Relaxed structures from a DFT study of CH3C(C)C(C)CH3 adsorbed on Ru/Si-terminated CsCl-type RuSi(110)

They can include metastable forms and reference structures, such as a clean host or a free molecule. Learned potentials proposed many of the starting structures, and made any amorphous part.

A slab (C6H6Ru32Si32), relaxed in rev-vdW-DF2 with the first 32 atoms held:
76
Lattice="10.1525 0 0 -3.3842 9.5719 0 0 0 25" pbc="T T F"
Ru 0.846 1.196 6
Si 3.384 1.196 6
Ru 5.922 1.196 6
Si 8.46 1.196 6
Si 0 3.59 6
Ru 2.538 3.59 6
Si 5.076 3.59 6
Ru 7.614 3.59 6
Ru -0.846 5.982 6
Si 1.692 5.982 6
Ru 4.23 5.982 6
Si 6.768 5.982 6
Si -1.692 8.375 6
Ru 0.846 8.375 6
Si 3.384 8.375 6
Ru 5.922 8.375 6
Si 0 0 8.072
Ru 2.538 0 8.072
Si 5.076 0 8.072
Ru 7.614 0 8.072
Ru -0.846 2.393 8.072
Si 1.692 2.393 8.072
Ru 4.23 2.393 8.072
Si 6.768 2.393 8.072
Si -1.692 4.786 8.072
Ru 0.846 4.786 8.072
Si 3.384 4.786 8.072
Ru 5.922 4.786 8.072
Ru -2.538 7.179 8.072
Si 0 7.179 8.072
Ru 2.538 7.179 8.072
Si 5.076 7.179 8.072
Ru 0.831 1.204 10.08
Si 3.344 1.218 10.148
Ru 2.511 3.608 10.068
Si 5.043 3.62 10.148
Ru 7.613 3.556 10.141
Ru -0.837 5.976 10.073
Ru 4.218 5.994 10.08
Ru 0.877 8.388 10.141
Ru 5.914 8.382 10.119
Ru 5.957 1.172 10.2
Si 8.475 1.205 10.173
Si 0.001 3.597 10.16
Si 1.686 5.979 10.16
Si 6.789 5.974 10.162
Si -1.677 8.359 10.162
Si 3.381 8.359 10.173
Ru 2.51 0.003 12.104
Ru 4.11 2.478 12.103
Ru 0.827 4.799 12.115
Ru 5.91 4.811 12.104
Ru -2.462 7.125 12.123
Ru -0.789 2.304 12.173
Si 5.211 7.107 12.245
Ru 2.641 7.155 12.173
Si -3.272 9.469 12.246
Si 4.867 0.193 12.291
Si 1.635 2.375 12.313
Si 6.517 2.526 12.291
Si 8.445 4.709 12.262
Si 3.382 4.846 12.313
Si 0.068 7.22 12.262
Ru 4.429 9.431 12.276
C 7.742 1.698 13.355
C 2.672 8.885 13.356
C 7.825 0.735 14.413
C 3.607 9.128 14.413
H 9.501 1.767 15.277
H 3.188 7.208 15.282
C 8.898 0.87 15.465
H 4.883 7.723 15.486
C 3.839 8.071 15.465
H 6.184 9.57 15.496
H 8.428 0.956 16.459
H 3.613 8.487 16.46

A slab (C6H6Ru32Si32), relaxed in rev-vdW-DF2 with the first 32 atoms held:
76
Lattice="10.1525 0 0 -3.3842 9.5719 0 0 0 25" pbc="T T F"
Ru 0.846 1.196 6
Si 3.384 1.196 6
Ru 5.922 1.196 6
Si 8.46 1.196 6
Si 0 3.59 6
Ru 2.538 3.59 6
Si 5.076 3.59 6
Ru 7.614 3.59 6
Ru -0.846 5.982 6
Si 1.692 5.982 6
Ru 4.23 5.982 6
Si 6.768 5.982 6
Si -1.692 8.375 6
Ru 0.846 8.375 6
Si 3.384 8.375 6
Ru 5.922 8.375 6
Si 0 0 8.072
Ru 2.538 0 8.072
Si 5.076 0 8.072
Ru 7.614 0 8.072
Ru -0.846 2.393 8.072
Si 1.692 2.393 8.072
Ru 4.23 2.393 8.072
Si 6.768 2.393 8.072
Si -1.692 4.786 8.072
Ru 0.846 4.786 8.072
Si 3.384 4.786 8.072
Ru 5.922 4.786 8.072
Ru -2.538 7.179 8.072
Si 0 7.179 8.072
Ru 2.538 7.179 8.072
Si 5.076 7.179 8.072
Ru 5.958 1.184 10.062
Si 5.077 3.589 10.13
Ru 4.203 5.997 10.057
Si -1.692 8.376 10.13
Ru 0.868 8.354 10.057
Ru 5.898 8.405 10.062
Ru 0.826 1.226 10.18
Si 3.446 1.155 10.16
Si 8.466 1.204 10.199
Si 0.014 3.609 10.227
Ru 2.535 3.575 10.165
Ru 7.649 3.581 10.18
Ru -0.859 5.975 10.165
Si 1.689 5.979 10.155
Si 6.708 6.027 10.16
Si 3.381 8.37 10.162
Ru 4.393 2.364 12.092
Ru 5.769 4.799 12.087
Ru 2.509 7.138 12.111
Ru 7.533 7.323 12.092
Ru -0.782 9.432 12.087
Ru 4.221 9.56 12.124
Si 2.081 2.141 12.244
Si 8.093 5.069 12.245
Si 5.03 7.178 12.214
Si 1.707 9.528 12.213
Si -0.001 0.068 12.251
Si 6.833 2.415 12.252
Ru 0.804 4.726 12.273
Si 3.3 4.701 12.333
Si -0.052 7.071 12.333
Ru -0.819 2.432 12.351
C 1.034 3.008 13.406
C -0.892 4.371 13.406
C 0.149 2.56 14.431
C -1.02 3.388 14.432
H 1.174 0.756 15.008
H 7.09 3.752 15.007
C 0.444 1.471 15.414
C 8.007 3.304 15.414
H 9.69 0.925 15.712
H 7.796 2.267 15.714
H 0.884 1.919 16.322
H 8.282 3.871 16.321

A slab (C6H6Ru32Si32), relaxed in rev-vdW-DF2 with the first 32 atoms held:
76
Lattice="10.1525 0 0 -3.3842 9.5719 0 0 0 25" pbc="T T F"
Ru 0.846 1.196 6
Si 3.384 1.196 6
Ru 5.922 1.196 6
Si 8.46 1.196 6
Si 0 3.59 6
Ru 2.538 3.59 6
Si 5.076 3.59 6
Ru 7.614 3.59 6
Ru -0.846 5.982 6
Si 1.692 5.982 6
Ru 4.23 5.982 6
Si 6.768 5.982 6
Si -1.692 8.375 6
Ru 0.846 8.375 6
Si 3.384 8.375 6
Ru 5.922 8.375 6
Si 0 0 8.072
Ru 2.538 0 8.072
Si 5.076 0 8.072
Ru 7.614 0 8.072
Ru -0.846 2.393 8.072
Si 1.692 2.393 8.072
Ru 4.23 2.393 8.072
Si 6.768 2.393 8.072
Si -1.692 4.786 8.072
Ru 0.846 4.786 8.072
Si 3.384 4.786 8.072
Ru 5.922 4.786 8.072
Ru -2.538 7.179 8.072
Si 0 7.179 8.072
Ru 2.538 7.179 8.072
Si 5.076 7.179 8.072
Si 3.412 1.211 10.139
Ru 5.904 1.222 10.095
Ru 2.55 3.563 10.135
Ru 7.589 3.608 10.089
Ru -0.877 5.991 10.095
Ru 4.236 5.978 10.094
Si -1.697 8.345 10.139
Ru 0.862 8.364 10.073
Ru 5.951 8.373 10.135
Ru 0.861 1.185 10.159
Si 8.43 1.222 10.161
Si -0.035 3.61 10.161
Si 5.084 3.604 10.18
Si 1.705 5.986 10.167
Si 6.757 5.971 10.18
Si 3.385 8.362 10.166
Ru 9.224 2.451 12.115
Ru 0.833 4.825 12.102
Ru 5.901 4.801 12.14
Ru 2.58 7.149 12.135
Ru -0.718 9.482 12.107
Ru 4.189 9.571 12.102
Ru 4.206 2.273 12.208
Ru -2.433 7.243 12.209
Si 9.968 0.113 12.258
Si 6.694 2.368 12.301
Si 1.524 2.529 12.257
Si 3.366 4.738 12.269
Si -1.694 4.865 12.301
Si 0.101 7.156 12.277
Si 5.115 7.212 12.269
Si 1.748 9.485 12.277
C 2.647 1.494 13.425
C -2.217 8.972 13.425
C 1.287 0.023 14.715
C 2.1 1.173 14.715
H 1.972 3.124 15.575
H 6.191 8.973 15.552
C 2.304 2.111 15.863
C -2.909 9.087 15.865
H 3.376 2.191 16.105
H -2.562 8.084 16.163
H 0.511 0.172 16.742
H 1.762 1.81 16.767

A slab (C6H6Ru32Si32), relaxed in rev-vdW-DF2 with the first 32 atoms held:
76
Lattice="10.1525 0 0 -3.3842 9.5719 0 0 0 25" pbc="T T F"
Ru 0.846 1.196 6
Si 3.384 1.196 6
Ru 5.922 1.196 6
Si 8.46 1.196 6
Si 0 3.59 6
Ru 2.538 3.59 6
Si 5.076 3.59 6
Ru 7.614 3.59 6
Ru -0.846 5.982 6
Si 1.692 5.982 6
Ru 4.23 5.982 6
Si 6.768 5.982 6
Si -1.692 8.375 6
Ru 0.846 8.375 6
Si 3.384 8.375 6
Ru 5.922 8.375 6
Si 0 0 8.072
Ru 2.538 0 8.072
Si 5.076 0 8.072
Ru 7.614 0 8.072
Ru -0.846 2.393 8.072
Si 1.692 2.393 8.072
Ru 4.23 2.393 8.072
Si 6.768 2.393 8.072
Si -1.692 4.786 8.072
Ru 0.846 4.786 8.072
Si 3.384 4.786 8.072
Ru 5.922 4.786 8.072
Ru -2.538 7.179 8.072
Si 0 7.179 8.072
Ru 2.538 7.179 8.072
Si 5.076 7.179 8.072
Ru 0.838 1.207 10.103
Ru 5.924 1.198 10.078
Ru 2.546 3.579 10.103
Ru 7.613 3.588 10.078
Ru -0.843 5.987 10.065
Ru 4.243 5.979 10.103
Ru 0.843 8.371 10.065
Ru 5.91 8.379 10.103
Si 3.404 1.195 10.189
Si 8.45 1.204 10.18
Si -0.02 3.591 10.189
Si 5.087 3.582 10.18
Si 1.714 5.967 10.19
Si 6.777 5.965 10.189
Si -1.714 8.391 10.19
Si 3.376 8.393 10.189
Ru 2.55 0.024 12.115
Ru 7.593 0.02 12.144
Ru 4.256 2.379 12.143
Ru 9.28 2.407 12.144
Ru 0.835 4.763 12.115
Ru 5.944 4.766 12.144
Si 0 7.179 12.071
Ru 2.557 7.197 12.115
Ru 7.596 7.161 12.115
Si 1.692 2.393 12.238
Si 3.374 4.793 12.247
Si 5.076 7.179 12.238
Si -3.373 9.565 12.247
Si 6.768 2.393 12.298
Si 5.152 0.107 12.578
Si 8.385 4.68 12.578
C -0.791 6.062 13.385
C 0.79 8.297 13.384
C -0.407 6.609 14.682
C 0.401 7.753 14.682
H -0.567 4.855 15.908
H -2.012 5.875 15.903
C -0.909 5.904 15.908
C 0.899 8.463 15.908
H 2.002 8.48 15.914
H 0.567 9.515 15.896
H -0.583 6.37 16.845
H 0.558 8.008 16.845
